Relaxed structures: amorphous SiO2/HfO2 with an oxide layer of 50% B and 50% Te

Each slab has the added oxide between SiO2 below and HfO2 above. Learned potentials melted, quenched and relaxed it. DFT then relaxed only its middle, for up to 12 steps.

A slab (B4Hf24O110Si24Te4), relaxed in r2SCAN:
166
Lattice="10.5 0 0 0 10.5 0 0 0 29" pbc="T T F"
O 0.666 5.363 5.032
O 9.705 2.914 5.113
O 2.442 7.147 5.401
O 10.183 0.298 5.54
O 4.953 0.424 5.472
O 7.594 1.298 5.551
O 0.193 8.203 5.638
O 2.316 9.972 5.638
Si 10.303 4.247 5.847
Si 9.18 1.547 5.89
O 4.221 5.457 5.88
Si 0.956 6.766 5.855
O 5.508 2.968 6.007
O 6.653 5.391 6.145
O 4.506 8.368 6.1
Si 0.749 9.684 6.104
Si 6.073 1.426 6.154
Si 3.874 9.891 6.175
O 9.153 5.271 6.306
Si 3.725 6.947 6.337
Si 5.353 4.503 6.524
O 0.578 3.699 7.168
Si 7.882 5.614 7.15
O 9.308 1.839 7.489
O 0.909 6.389 7.454
O 6.154 0.969 7.72
O 0.769 9.697 7.737
O 3.804 10.355 7.739
O 7.91 7.113 7.801
O 3.369 6.848 7.933
O 5.13 4.514 8.145
Si 10.492 2.656 8.264
O 7.689 4.542 8.371
O 1.204 1.643 8.642
Si 2.011 6.292 8.64
Si 4.909 0.551 8.689
Si 0.824 0.117 9.055
Si 6.316 4.666 9.246
O 4.283 1.871 9.397
O 2.132 4.839 9.351
Si 7.65 7.168 9.401
O 9.896 3.404 9.553
O 7.452 8.712 9.672
O 9.848 0.185 9.758
O 6.391 6.19 9.825
O 1.548 7.29 9.85
O 5.508 10.262 9.978
O 8.939 6.647 10.217
O 1.872 10.174 10.2
O 6.148 3.514 10.367
Si 4.79 2.667 10.707
Si 6.691 9.534 10.822
Si 2.33 4.492 10.936
Si 10.01 3.421 11.164
O 3.683 3.715 11.159
Si 9.422 0.449 11.301
O 1.086 3.628 11.505
Si 1.597 7.13 11.471
O 7.884 10.463 11.508
O 9.467 2.014 11.726
O 9.158 4.621 11.836
O 2.532 5.857 11.778
Si 9.206 6.245 11.756
Si 1.696 9.974 11.805
O 6.093 8.563 11.941
O 4.969 1.756 12.026
O 0.158 6.809 12.117
O 2.13 8.469 12.171
O 0.112 10.226 12.18
O 2.697 0.439 12.601
O 8.164 6.924 12.769
Si 4.021 1.145 13.211
O 5.637 6.458 13.628
Te 6.841 7.881 13.726
O 5.033 0.168 13.999
O 3.394 2.292 14.208
Te 5.191 4.716 14.527
Te 6.745 0.897 14.693
O 6.181 2.623 14.853
O 3.401 5.324 14.868
O 9.006 2.048 15.323
O 7.748 7.088 15.386
Te 1.964 2.015 15.524
B 9.202 3.209 15.734
B 3.095 6.333 15.797
O 3.913 7.456 15.767
O 2.61 0.41 16.213
O 9.527 4.368 16.158
O 5.88 5.067 16.189
O 6.311 0.129 16.312
B 7.14 7.11 16.579
O 2.657 3.194 16.723
O 2.136 6.101 16.7
B 4.618 7.959 16.813
O 6.003 7.892 16.863
O 7.696 6.431 17.685
O 4.049 8.704 17.843
O 0.738 1.197 18.012
O 8.043 1.102 18.148
O 4.527 3.63 18.239
O 7.808 3.833 18.175
Hf 2.769 4.811 18.169
Hf 9.473 4.94 18.192
O 4.392 6.137 18.183
O 0.844 9.115 18.165
O 8.06 9.107 18.177
Hf 2.545 10.422 18.237
O 4.438 0.722 18.314
O 0.785 4.138 18.302
Hf 6.342 10.423 18.324
Hf 6.061 4.967 18.396
Hf 9.678 10.434 18.597
O 9.732 6.636 19.271
Hf 0.876 2.534 19.635
O 2.408 6.484 19.558
Hf 4.316 7.582 19.622
Hf 7.86 7.717 19.574
Hf 4.397 2.262 19.685
Hf 7.897 2.454 19.693
Hf 0.928 7.794 19.666
O 2.525 1.276 19.779
O 6.221 6.496 19.814
O 6.234 1.267 19.899
O 6.063 9.011 19.927
O 9.69 1.312 20.057
O 2.657 3.761 20.065
O 6.166 3.792 20.139
O 9.546 3.875 20.054
O 2.703 9.036 20.053
O 9.639 9.057 20.159
O 0.889 7.911 21.745
O 7.883 7.911 21.749
O 0.881 2.66 21.764
O 4.383 2.658 21.759
O 7.882 2.661 21.758
O 4.383 7.909 21.756
O 0.889 5.185 21.948
O 4.386 5.185 21.949
O 7.886 5.189 21.947
O 0.887 10.44 21.942
O 7.885 10.439 21.95
O 4.388 10.436 21.955
Hf 2.637 4.07 22.242
Hf 6.136 4.071 22.238
Hf 9.635 4.073 22.243
Hf 2.635 9.322 22.234
Hf 6.137 9.323 22.24
Hf 9.636 9.326 22.228
Hf 0.885 1.405 23.344
Hf 4.387 1.408 23.344
Hf 7.886 1.41 23.342
Hf 0.889 6.662 23.332
Hf 4.388 6.656 23.339
Hf 7.887 6.661 23.334
O 2.636 2.702 23.718
O 6.134 2.702 23.713
O 9.629 2.706 23.72
O 2.631 7.954 23.709
O 6.139 7.951 23.712
O 9.637 7.957 23.699
O 2.632 0.26 23.763
O 6.139 0.26 23.77
O 9.638 0.262 23.76
O 2.639 5.512 23.764
O 6.137 5.51 23.762
O 9.638 5.516 23.762

A slab (B4Hf24O110Si24Te4), relaxed in r2SCAN:
166
Lattice="10.5 0 0 0 10.5 0 0 0 30" pbc="T T F"
O 9.567 7.525 5.426
O 6.724 8.22 5.404
O 1.742 6.793 5.882
O 4.538 7.1 5.925
Si 8.147 7.855 6.194
Si 5.357 8.448 6.343
Si 0.199 6.823 6.404
O 7.968 3.675 6.574
O 10.166 5.298 6.654
Si 3.17 6.574 6.654
O 4.016 9.436 6.685
O 6.979 1.038 6.867
O 5.403 3.307 6.854
O 3.407 5.007 6.905
O 7.877 6.436 7.038
O 8.493 9.266 6.976
Si 6.842 2.643 7.202
Si 8.683 5.002 7.26
O 6.141 8.973 7.7
Si 7.304 10.127 7.687
Si 4.506 4.257 7.821
O 0.11 7.643 7.806
O 3.148 7.397 8.058
Si 3.329 9.028 8.133
O 1.824 9.548 8.383
O 5.345 5.358 8.734
O 6.963 2.756 8.812
O 3.683 3.305 8.832
O 8.854 4.557 8.833
Si 0.592 8.653 8.97
O 7.638 0.006 9.214
O 4.172 9.455 9.449
O 9.391 1.949 9.46
O 10.077 9.801 9.453
Si 8.328 3.191 9.599
Si 9.011 0.395 9.946
O 7.133 6.895 9.919
Si 5.735 6.101 10.127
Si 2.976 3.223 10.235
O 1.367 7.937 10.258
O 4.712 7.223 10.648
O 9.569 7.613 10.642
O 2.167 4.367 10.86
Si 4.67 8.852 10.869
O 3.28 1.897 11.045
O 6.014 9.689 11.149
O 7.937 3.336 11.16
Si 8.145 7.143 11.162
O 5.887 4.968 11.322
O 8.546 0.192 11.48
Si 0.394 7.898 11.557
O 8.334 5.736 11.875
Si 7.307 4.524 12.077
Si 7.316 9.801 12.13
O 3.754 8.974 12.21
O 7.714 8.223 12.256
O 0.459 9.323 12.292
Si 3.006 1.783 12.69
O 0.494 6.738 12.671
O 1.508 1.203 12.862
Te 2.983 5.121 13.046
O 3.321 3.263 13.289
O 4.069 0.79 13.353
Si 0.954 10.28 13.497
O 6.965 10.365 13.552
O 7.153 4.314 13.666
Si 3.797 9.708 13.681
O 1.404 4.883 14.063
Si 0.144 5.986 14.103
O 9.31 5.114 14.172
O 2.255 9.601 14.223
O 10.184 0.019 14.447
O 4.02 5.725 14.506
B 8.005 4.943 14.617
O 4.852 9.12 14.746
O 0.285 6.973 15.347
O 7.466 7.901 15.281
Te 6.648 9.581 15.441
O 8.571 1.67 15.839
O 7.588 5.285 15.844
B 3.53 5.457 15.817
Si 10.018 0.83 15.858
O 0.747 1.857 15.872
O 3.399 4.187 16.2
O 5.732 1.422 16.535
O 3.065 6.523 16.527
Hf 2.001 2.952 16.885
O 0.57 4.556 16.962
O 3.405 1.512 17.134
Hf 1.194 6.485 17.08
Hf 7.439 6.883 17.149
O 9.942 10.299 17.068
O 6.14 8.806 17.239
Te 7.483 2.315 17.262
B 4.692 1.261 17.401
O 0.887 8.059 18.324
O 8.905 5.883 18.44
O 6.042 6.377 18.396
O 7.722 0.781 18.476
O 8.976 2.85 18.472
O 8.322 8.396 18.567
O 5.022 0.739 18.691
O 1.415 2.925 18.773
Hf 10.121 9.519 18.892
Hf 10.297 4.322 19.006
O 1.432 5.652 18.984
O 1.36 0.151 19.096
Hf 6.579 9.509 19.148
Te 3.139 9.596 19.157
O 4.534 3.67 19.301
O 4.801 8.637 19.6
B 3.617 4.048 20.208
Hf 5.271 6.655 20.218
Hf 8.403 6.824 20.279
Hf 1.327 1.722 20.385
Hf 8.409 1.806 20.352
Hf 5.041 1.939 20.418
Hf 1.138 6.992 20.389
O 2.567 8.332 20.438
O 6.771 2.846 20.476
O 10.014 8.116 20.529
O 9.927 0.302 20.606
O 10.183 2.902 20.638
O 6.837 8.051 20.597
O 3.317 0.354 20.665
O 3.48 5.364 20.685
O 6.668 0.307 20.783
O 6.793 5.541 20.837
O 10.086 5.508 20.78
O 3.057 2.953 20.887
O 1.434 6.655 22.448
O 4.929 6.657 22.45
O 8.43 6.66 22.447
O 1.426 1.406 22.455
O 4.938 1.407 22.453
O 8.431 1.412 22.453
O 1.432 4.126 22.644
O 4.931 4.128 22.64
O 8.431 4.133 22.648
O 1.429 9.378 22.645
O 4.93 9.38 22.649
O 8.43 9.383 22.644
Hf 3.181 5.244 22.931
Hf 6.68 5.246 22.93
Hf 10.182 5.244 22.93
Hf 3.18 10.492 22.936
Hf 6.68 10.498 22.937
Hf 10.18 10.498 22.936
Hf 1.43 2.659 24.038
Hf 4.932 2.66 24.035
Hf 8.431 2.66 24.039
Hf 1.429 7.905 24.034
Hf 4.929 7.907 24.036
Hf 8.429 7.91 24.032
O 3.183 1.363 24.405
O 6.684 1.365 24.413
O 10.178 1.364 24.413
O 3.181 6.611 24.406
O 6.679 6.614 24.405
O 10.182 6.614 24.402
O 3.181 3.805 24.461
O 6.678 3.808 24.459
O 10.182 3.807 24.462
O 3.177 9.054 24.464
O 6.68 9.056 24.462
O 10.178 9.055 24.461

A slab (B4Hf24O110Si24Te4), relaxed in r2SCAN:
166
Lattice="10.5 0 0 0 10.5 0 0 0 29" pbc="T T F"
O 8.241 4.316 5.037
O 5.349 4.508 5.169
O 0.232 5.026 5.156
O 10.277 2.437 5.558
O 2.716 5.594 5.57
O 0.695 7.567 5.626
Si 9.689 3.949 5.742
O 0.072 10.287 5.805
Si 6.854 4.629 5.851
O 8.18 1.117 5.998
Si 1.188 6.043 5.973
O 2.595 9.152 5.985
Si 3.985 4.705 6.095
O 5.634 1.477 6.218
O 3.477 3.138 6.333
Si 0.996 9.025 6.293
Si 9.772 1.103 6.356
O 6.851 6.189 6.361
O 5.046 8.304 6.798
Si 7.044 1.832 6.913
Si 4.295 1.884 7.03
O 6.988 3.467 7.003
Si 3.743 9.258 7.134
O 3.729 0.395 7.348
O 4.532 5.652 7.345
Si 5.669 6.847 7.3
O 9.613 4.097 7.369
O 0.929 5.877 7.584
O 0.747 9.041 7.904
O 9.845 1.242 8.008
O 7.288 1.22 8.409
O 4.702 2.615 8.415
Si 10.188 5.199 8.408
O 3.22 8.6 8.527
O 8.946 6.193 8.692
O 6.398 7.083 8.726
Si 1.754 8.979 9.148
Si 8.7 1.235 9.198
Si 7.566 6.313 9.517
O 0.565 4.65 9.688
O 7.187 4.829 9.937
Si 4.402 2.603 10.035
O 1.97 10.354 9.982
O 8.539 2.596 10.074
O 1.069 7.966 10.201
O 8.876 10.46 10.196
O 3.031 3.473 10.408
O 4.202 1.058 10.502
O 5.81 2.97 10.795
Si 7.362 3.482 10.79
Si 1.86 4.648 10.76
O 7.689 7.182 10.845
O 2.741 6.01 10.908
O 3.876 8.929 11.117
Si 3.195 10.453 11.054
Si 0.668 8.178 11.745
Si 8.992 10.211 11.823
O 0.024 9.629 12.043
O 0.982 4.469 12.149
O 10.012 7.058 12.069
Te 3.701 7.357 12.186
O 7.987 3.762 12.296
Si 8.369 7.406 12.267
O 2.656 0.333 12.498
O 8.496 1.035 12.526
O 8.133 8.978 12.496
O 1.942 7.885 12.723
Hf 9.855 4.97 13.167
O 8.094 6.24 13.324
O 5.753 2.036 13.668
O 4.568 8.459 13.685
Hf 7.736 2.318 13.846
Si 2.174 0.558 14.012
O 0.807 1.404 13.974
O 9.701 3.372 14.328
O 0.016 6.001 14.738
O 3.333 1.416 14.752
Si 4.631 2.337 14.765
O 4.179 3.93 14.809
O 1.939 9.697 14.824
B 5.128 8.395 14.911
Si 10.255 1.971 15.061
O 2.998 6.585 15.12
O 6.432 7.936 15.119
O 8.831 1.228 15.177
O 7.169 3.457 15.577
B 10.155 6.976 15.592
O 8.91 7.533 15.698
Te 7.298 6.417 15.827
O 4.463 8.874 16.019
Hf 2.447 8.364 16.144
O 5.396 1.968 16.217
Te 3.61 5.168 16.209
O 0.495 2.066 16.488
B 6.439 2.925 16.531
O 0.539 7.538 16.513
O 5.311 5.813 16.557
O 7.531 6.896 17.706
O 1.552 9.581 17.735
O 3.063 7.195 17.813
O 6.405 3.097 17.888
O 3.636 2.863 18.05
O 6.474 10.172 18.005
O 8.932 3.073 18.129
Te 5.264 8.649 18.248
O 4.028 10.181 18.236
O 9.391 10.232 18.216
Hf 10.232 1.654 18.263
Hf 5.082 1.507 18.382
Hf 10.483 8.466 18.373
O 0.527 6.308 18.961
O 0.761 3.95 19.153
B 0.016 5.076 19.322
O 1.364 1.359 19.447
Hf 2.572 3.13 19.635
Hf 7.658 3.22 19.589
Hf 2.504 6.793 19.644
Hf 2.476 10.157 19.588
Hf 7.841 10.233 19.618
Hf 7.6 6.652 19.695
O 6.555 1.461 19.807
O 6.514 8.442 19.849
O 6.679 4.975 19.868
O 3.378 4.997 20.04
O 9.277 5.064 19.983
O 9.059 8.358 19.974
O 1.259 8.536 19.955
O 3.845 1.42 20.133
O 9.072 1.425 20.138
O 3.85 8.407 20.052
O 2.683 3.201 21.762
O 7.932 3.194 21.763
O 2.681 6.696 21.762
O 7.931 6.698 21.762
O 2.68 10.194 21.761
O 7.93 10.197 21.764
O 5.21 3.196 21.96
O 10.462 3.195 21.959
O 5.21 6.697 21.958
O 10.46 6.691 21.959
O 5.211 10.197 21.959
O 10.458 10.194 21.959
Hf 4.098 1.445 22.243
Hf 9.347 1.446 22.245
Hf 4.096 4.946 22.246
Hf 9.347 4.943 22.246
Hf 4.096 8.447 22.244
Hf 9.346 8.443 22.245
Hf 1.434 3.195 23.349
Hf 6.684 3.195 23.349
Hf 1.434 6.692 23.349
Hf 6.682 6.696 23.348
Hf 1.433 10.193 23.346
Hf 6.684 10.195 23.35
O 2.73 1.447 23.714
O 7.981 1.448 23.721
O 2.73 4.948 23.721
O 7.978 4.946 23.717
O 2.731 8.445 23.719
O 7.982 8.446 23.721
O 0.289 1.445 23.772
O 5.538 1.445 23.774
O 0.287 4.943 23.775
O 5.537 4.947 23.773
O 0.289 8.443 23.769
O 5.539 8.448 23.772

A slab (B4Hf24O110Si24Te4), relaxed in r2SCAN:
166
Lattice="10.5 0 0 0 10.5 0 0 0 29" pbc="T T F"
O 6.974 1.133 5.07
O 1.548 0.157 5.295
O 4.211 0.313 5.251
O 9.504 0.503 5.26
O 8.792 3.213 5.26
Si 8.408 1.641 5.659
O 10.424 8.464 5.788
Si 5.689 0.572 5.921
O 9.564 5.928 5.908
Si 2.854 0.858 5.967
O 3.076 2.492 6.042
Si 0.152 10.073 5.954
Si 8.686 4.574 6.205
O 7.142 5.053 6.187
O 6.045 9.573 6.415
Si 9.586 7.378 6.685
O 4.683 4.481 6.804
O 8.088 7.968 6.785
O 5.433 1.809 6.957
Si 4.251 2.934 7.103
O 8.391 1.663 7.294
Si 5.97 5.375 7.251
O 5.741 6.997 7.33
Si 6.633 8.383 7.328
O 2.651 0.529 7.577
O 0.504 2.255 7.632
O 0.215 10.229 7.589
O 9.149 4.119 7.699
Si 9.465 2.589 8.096
Si 1.196 0.878 8.211
O 10.138 7.206 8.219
O 3.826 2.789 8.643
O 6.43 4.784 8.687
O 6.766 9.087 8.77
O 2.17 8.157 9.102
Si 0.798 7.274 9.265
O 1.301 5.746 9.408
O 9.472 2.446 9.68
O 1.258 0.621 9.804
O 4.793 8.328 10.13
O 6.781 2.692 10.189
Si 3.598 3.095 10.209
Si 6.285 4.228 10.204
Si 6.172 9.178 10.289
Si 3.213 8.138 10.373
O 5.977 0.246 10.572
O 10.472 7.724 10.58
O 2.289 3.877 10.728
O 4.738 4.127 10.67
Si 1.953 5.436 10.855
O 3.466 1.651 10.966
O 3.064 6.642 11.061
Si 6.713 1.492 11.296
Si 9.418 2.317 11.284
O 7 5.133 11.323
O 2.793 9.345 11.36
Te 1.936 0.657 11.577
O 8.287 1.191 11.629
O 7.016 8.679 11.627
O 0.349 1.873 11.893
O 9.032 3.71 12.011
O 0.82 5.655 11.984
Si 10.343 6.958 11.987
O 8.912 6.405 12.412
Si 8.124 4.976 12.505
O 5.928 1.946 12.602
O 0.461 8.065 12.957
B 6.99 8.885 13.003
O 2.81 4.976 13.556
O 5.721 8.829 13.665
O 8.079 9.219 13.76
B 3.926 4.159 13.87
Te 4.22 7.608 13.876
O 3.667 2.787 13.96
O 7.667 4.791 14.018
O 5.109 4.721 14.08
Te 4.935 1.362 14.296
O 0.258 4.136 14.307
O 2.622 8.685 14.349
Si 1.056 8.125 14.439
Si 1.576 5.019 14.65
Te 10.115 2.382 14.794
O 1.177 6.581 15.015
O 6.307 2.246 15.161
O 10.488 9.087 15.178
Si 8.807 9.262 15.294
Hf 6.495 4.237 15.568
O 4.593 7.367 15.628
O 8.758 3.028 15.901
O 2.213 4.287 15.895
O 8.597 0.233 15.994
O 0.885 1.803 16.05
O 8.26 8.002 16.099
O 4.229 1.04 16.182
O 4.589 4.637 16.583
B 3.196 4.384 16.878
O 6.805 5.757 16.931
B 4.537 0.705 17.457
Hf 8.17 1.685 17.469
Hf 4.852 6.568 17.509
O 6.816 3.142 17.613
O 2.858 5.604 17.731
O 2.992 3.24 17.79
O 10.049 5.607 17.766
Hf 8.283 6.951 17.846
O 5.779 0.369 17.979
Hf 1.467 1.861 18.034
O 2.961 8.027 17.965
O 10.095 8.146 17.977
O 6.353 7.916 18.087
O 9.964 2.525 18.158
O 3.4 0.601 18.3
Hf 1.186 6.809 18.298
O 8.331 0.155 18.871
O 1.027 0.127 18.968
Hf 9.858 4.248 19.346
O 8.1 5.445 19.345
O 4.922 5.554 19.281
Hf 2.872 9.42 19.341
Hf 6.515 9.45 19.308
Hf 6.499 4.121 19.375
Hf 9.911 9.49 19.41
Hf 3.127 4.356 19.496
O 1.218 5.457 19.72
O 1.387 2.929 19.809
O 8.225 8.243 19.816
O 8.177 2.975 19.921
O 4.733 3.084 19.937
O 1.218 8.215 19.905
O 4.702 8.776 19.913
O 2.97 4.192 21.527
O 6.481 4.19 21.53
O 9.978 4.192 21.53
O 2.974 9.44 21.522
O 6.482 9.44 21.524
O 9.977 9.441 21.523
O 2.972 1.663 21.722
O 6.478 1.662 21.719
O 9.975 1.664 21.724
O 2.976 6.912 21.722
O 6.474 6.91 21.718
O 9.973 6.911 21.723
Hf 1.224 2.779 22.014
Hf 4.725 2.777 22.006
Hf 8.226 2.781 22.011
Hf 1.224 8.026 22.004
Hf 4.726 8.027 22.007
Hf 8.225 8.028 22.005
Hf 2.974 0.188 23.109
Hf 6.477 0.191 23.109
Hf 9.975 0.188 23.11
Hf 2.973 5.44 23.114
Hf 6.475 5.443 23.113
Hf 9.974 5.441 23.116
O 1.224 1.334 23.54
O 4.726 1.336 23.532
O 8.224 1.338 23.538
O 1.226 4.145 23.49
O 4.722 4.146 23.478
O 8.23 4.146 23.488
O 1.223 6.588 23.537
O 4.726 6.588 23.54
O 8.221 6.589 23.537
O 1.227 9.391 23.479
O 4.726 9.395 23.477
O 8.228 9.395 23.48

A slab (B4Hf24O110Si24Te4), relaxed in r2SCAN:
166
Lattice="10.5 0 0 0 10.5 0 0 0 29" pbc="T T F"
O 3.003 5.303 5.009
O 2.218 7.992 5.042
O 0.328 6.162 5.242
O 0.389 10.054 5.279
Si 1.937 6.441 5.547
O 3.007 0.001 5.572
O 3.948 2.685 5.562
O 8.006 0.011 5.7
O 5.602 4.932 5.789
O 9.13 8.247 5.768
Si 1.809 9.397 5.804
Si 4.059 4.326 5.855
O 8.254 5.712 6.006
Si 9.542 6.713 6.12
Si 9.46 9.825 6.063
Si 3.913 1.186 6.281
O 5.473 0.71 6.437
Si 6.841 5.403 6.786
Si 6.946 0.243 6.943
O 2.064 6.485 7.172
O 3.537 4.511 7.335
O 1.465 8.93 7.367
O 6.519 6.773 7.609
O 10.076 6.903 7.646
O 9.767 10.467 7.553
O 3.166 1.264 7.727
O 7.048 4.171 7.841
O 6.835 9.361 7.813
O 7.665 1.368 7.894
Si 1.074 7.456 8.007
Si 9.141 1.09 8.569
Si 6.793 7.977 8.668
O 10.055 2.446 8.805
Si 3.372 4.011 8.836
O 2.076 3.048 9.062
O 4.807 3.329 9.136
Si 2.812 0.621 9.231
Si 6.234 4.087 9.342
O 5.349 7.885 9.306
O 3.49 9.642 9.303
O 1.247 0.278 9.58
O 1.43 7.296 9.566
Si 0.585 3.293 9.682
O 0.431 4.908 9.733
O 8.021 7.848 9.679
O 3.071 5.277 9.799
O 9.19 0.436 10.042
O 5.814 5.46 10.163
Si 4.505 8.849 10.231
Si 1.631 5.865 10.302
O 7.061 3.2 10.428
O 3.445 1.361 10.539
Si 0.079 10.307 10.631
O 10.237 8.73 10.822
O 5.598 9.863 10.88
Si 8.728 8.184 11.112
O 0.499 2.827 11.209
O 3.993 7.678 11.239
Si 5.084 6.375 11.334
Si 6.619 2.738 11.936
O 1.681 5.87 11.904
O 8.004 9.364 11.93
O 0.509 0.363 12.089
Si 3.806 1.646 12.101
O 4.997 2.783 12.12
O 8.672 6.888 12.102
O 6.318 7.103 12.084
O 7.096 1.208 12.171
O 4.255 5.482 12.39
Si 0.807 1.914 12.492
Te 6.329 10.056 12.62
O 2.396 2.031 12.845
B 7.481 6.846 12.828
O 4.412 0.385 12.919
O 7.513 3.609 12.999
Si 2.811 5.714 13.088
O 10.253 2.328 13.644
O 2.495 4.464 14.003
O 2.576 7.08 13.966
O 7.379 6.753 14.148
Te 8.744 3.205 14.477
Te 2.942 8.838 14.483
O 4.734 8.674 14.929
O 7.961 1.704 15.092
B 2.666 3.728 15.156
O 4.692 5.879 15.342
O 3.87 3.376 15.723
Hf 6.084 7.197 15.654
O 1.505 3.391 15.8
O 7.169 9.127 15.963
O 2.26 8.697 16.215
O 7.003 4.805 16.297
Te 6.372 0.315 16.393
O 10.432 8.485 16.741
Hf 4.964 4.677 16.872
B 8.013 5.517 16.89
O 7.842 6.899 16.898
B 1.188 8.001 16.865
O 9.101 4.976 17.477
O 5.317 6.729 17.606
O 1.6 6.922 17.595
Hf 8.623 8.707 17.63
O 7.749 0.283 17.728
Hf 1.713 2.991 17.702
O 5.183 10.097 17.665
O 10.463 2.055 17.906
O 3.259 4.533 18.061
O 2.701 1.364 18.19
O 5.976 1.955 18.755
O 5.984 4.64 18.897
O 9.456 7.31 18.935
O 0.982 4.377 19.058
Hf 2.421 5.99 19.122
O 9.573 9.847 19.145
O 6.931 8.551 19.165
Hf 9.61 5.224 19.357
Hf 6.211 10.466 19.423
Hf 9.623 1.43 19.494
Hf 6.064 6.659 19.474
O 1.807 8.852 19.489
O 8.676 3.343 19.647
Hf 2.592 0.146 19.657
Hf 6.721 3.177 19.988
O 4.212 6.347 20.218
Hf 10.494 8.392 20.169
O 7.823 5.866 20.332
O 4.447 0.284 20.365
O 0.883 0.922 20.374
O 7.743 0.98 20.379
O 0.771 6.393 20.358
O 2.637 2.272 21.979
O 6.134 2.272 21.976
O 9.635 2.274 21.976
O 2.637 7.519 21.963
O 6.14 7.523 21.962
O 9.644 7.52 21.96
O 2.64 4.99 22.162
O 6.138 4.993 22.155
O 9.639 4.992 22.16
O 2.638 10.245 22.167
O 6.137 10.246 22.17
O 9.64 10.246 22.164
Hf 0.89 6.107 22.443
Hf 4.389 6.109 22.441
Hf 7.889 6.11 22.441
Hf 0.889 0.861 22.458
Hf 4.388 0.862 22.463
Hf 7.889 0.862 22.459
Hf 9.64 8.769 23.548
Hf 2.639 3.525 23.561
Hf 6.138 3.528 23.556
Hf 9.637 3.526 23.558
Hf 2.638 8.768 23.55
Hf 6.139 8.77 23.552
O 0.884 2.227 23.933
O 4.39 2.23 23.936
O 7.886 2.232 23.932
O 0.888 7.471 23.918
O 4.392 7.476 23.914
O 7.891 7.477 23.914
O 0.889 4.67 23.976
O 4.39 4.674 23.977
O 7.886 4.676 23.975
O 0.888 9.914 23.98
O 4.385 9.917 23.985
O 7.892 9.918 23.98
